Relaxed point defects in KVTeO6 (P-31c)

Each is one defect in a periodic cell, named by the atoms that it adds and removes. Nearby atoms may have rearranged, and its site needn't be the most stable one. Unless it was free, the lattice is the bulk crystal's, which may come from another functional.

Te in place of one K atom (K7O48Te9V8, charge +3), loosely relaxed in r2SCAN:
72
Lattice="10.2173 0 0 5.1086 8.8484 0 0 0 11.8853" pbc="T T T"
K 7.636 4.376 0.046
K 10.3 8.779 0.056
O 1.779 0.268 1.106
O 4.081 1.836 1.592
O 9.217 1.776 1.732
O 11.606 2.882 1.694
O 12.299 8.733 1.727
O 6.569 2.639 1.752
O 4.64 4.39 1.761
O 11.869 6.139 1.797
O 4.211 7.173 1.776
O 9.605 4.406 1.886
O 6.828 6.128 1.884
O 9.184 7.055 1.871
Te 2.471 1.587 2.513
Te 7.627 1.431 2.75
Te 5.164 5.872 2.807
Te 10.319 5.866 2.847
V 12.846 7.356 2.89
V 5.074 2.928 2.959
V 10.143 2.952 3.005
V 7.78 7.175 3.111
O 3.005 0.026 3.5
O 0.96 1.652 3.746
O 3.473 2.677 3.788
O 6.023 1.662 3.874
O 8.613 2.648 3.926
O 5.666 4.362 3.949
O 3.592 6.153 3.902
O 11.278 7.103 3.946
O 13.296 8.825 3.921
O 10.783 4.365 3.997
O 6.158 7.113 3.95
O 8.744 6.17 4.145
K 2.558 4.425 5.845
K 10.226 8.758 5.843
K 10.159 0.022 5.866
K 7.667 4.36 5.947
O 4.123 1.735 7.804
O 4.604 4.347 7.758
O 6.73 2.657 7.902
O 4.075 7.042 7.874
O 12.197 8.788 7.928
O 9.253 1.707 8.019
O 11.686 6.072 7.954
O 1.921 0.054 8.133
O 9.538 4.407 8.092
O 9.157 7.132 8.061
O 11.72 2.716 8.191
O 6.61 6.296 8.33
V 4.984 5.744 8.734
V 2.699 1.537 8.818
V 7.686 1.377 8.864
V 10.146 5.895 8.947
Te 5.204 2.904 9.046
Te 12.734 7.294 9.06
Te 10.128 2.955 9.257
Te 7.712 7.516 9.333
O 6.166 1.63 10.036
O 3.578 2.703 9.998
O 5.634 4.472 10.012
O 3.627 6.027 9.98
O 13.394 8.79 10.038
O 3.336 0.241 10.073
O 11.199 7.024 10.118
O 8.549 2.539 10.183
O 10.678 4.461 10.229
O 8.699 6.237 10.28
O 0.954 1.622 10.395
O 6.197 7.669 10.602
Te 0.349 0.241 11.71
K 2.658 4.454 11.865

Te in place of one V atom (K8O48Te9V7, charge +1), loosely relaxed in r2SCAN:
72
Lattice="10.2173 0 0 5.1086 8.8484 0 0 0 11.8853" pbc="T T T"
O 4.151 1.742 1.883
O 9.245 1.672 1.894
O 1.591 2.74 1.893
O 6.644 2.7 1.898
O 4.558 4.394 1.894
O 9.599 4.425 1.894
O 6.682 6.168 1.892
O 11.789 6.165 1.899
O 9.184 7.138 1.878
O 14.302 7.121 1.893
O 7.115 8.821 1.893
O 12.209 8.801 1.882
Te 2.615 1.435 2.968
Te 7.602 1.438 2.968
Te 10.219 2.947 2.969
V 5.108 2.97 2.973
Te 5.109 5.897 2.97
Te 10.217 5.965 2.969
V 7.645 7.359 2.967
V 12.79 7.36 2.973
O 0.971 1.668 4.042
O 3.571 2.698 4.041
O 8.629 2.742 4.043
O 5.658 4.398 4.049
O 10.835 4.426 4.045
O 8.645 6.168 4.043
O 13.75 6.17 4.048
O 6.132 7.123 4.045
O 13.323 8.825 4.042
O 6.068 1.745 4.059
O 11.248 7.141 4.059
O 8.222 8.802 4.058
K 2.601 4.435 6.012
K 7.628 4.458 6.012
K 5.096 8.799 6.012
K 10.215 8.845 6.005
O 2.013 0.025 7.831
O 7.124 0.025 7.83
O 4.079 1.729 7.832
O 9.192 1.725 7.833
O 1.571 2.668 7.832
O 6.68 2.665 7.832
O 4.576 4.448 7.829
O 9.673 4.447 7.831
O 6.631 6.159 7.831
O 11.743 6.151 7.832
O 4.121 7.082 7.83
O 9.233 7.087 7.831
V 2.55 1.474 8.912
V 7.663 1.475 8.912
Te 5.107 2.945 8.912
Te 10.215 2.947 8.913
V 5.107 5.897 8.912
V 10.216 5.895 8.912
Te 7.664 7.373 8.913
Te 12.768 7.374 8.912
O 3.091 0.028 9.994
O 8.202 0.028 9.993
O 1.024 1.727 9.994
O 6.137 1.731 9.994
O 3.535 2.669 9.991
O 8.644 2.673 9.991
O 10.76 4.45 9.992
O 5.639 4.451 9.994
O 3.586 6.162 9.995
O 8.691 6.153 9.993
O 6.096 7.085 9.993
O 11.2 7.091 9.991
K 7.614 4.436 11.812
K 2.589 4.459 11.812
K 5.12 8.796 11.812
K 10.216 8.846 11.818
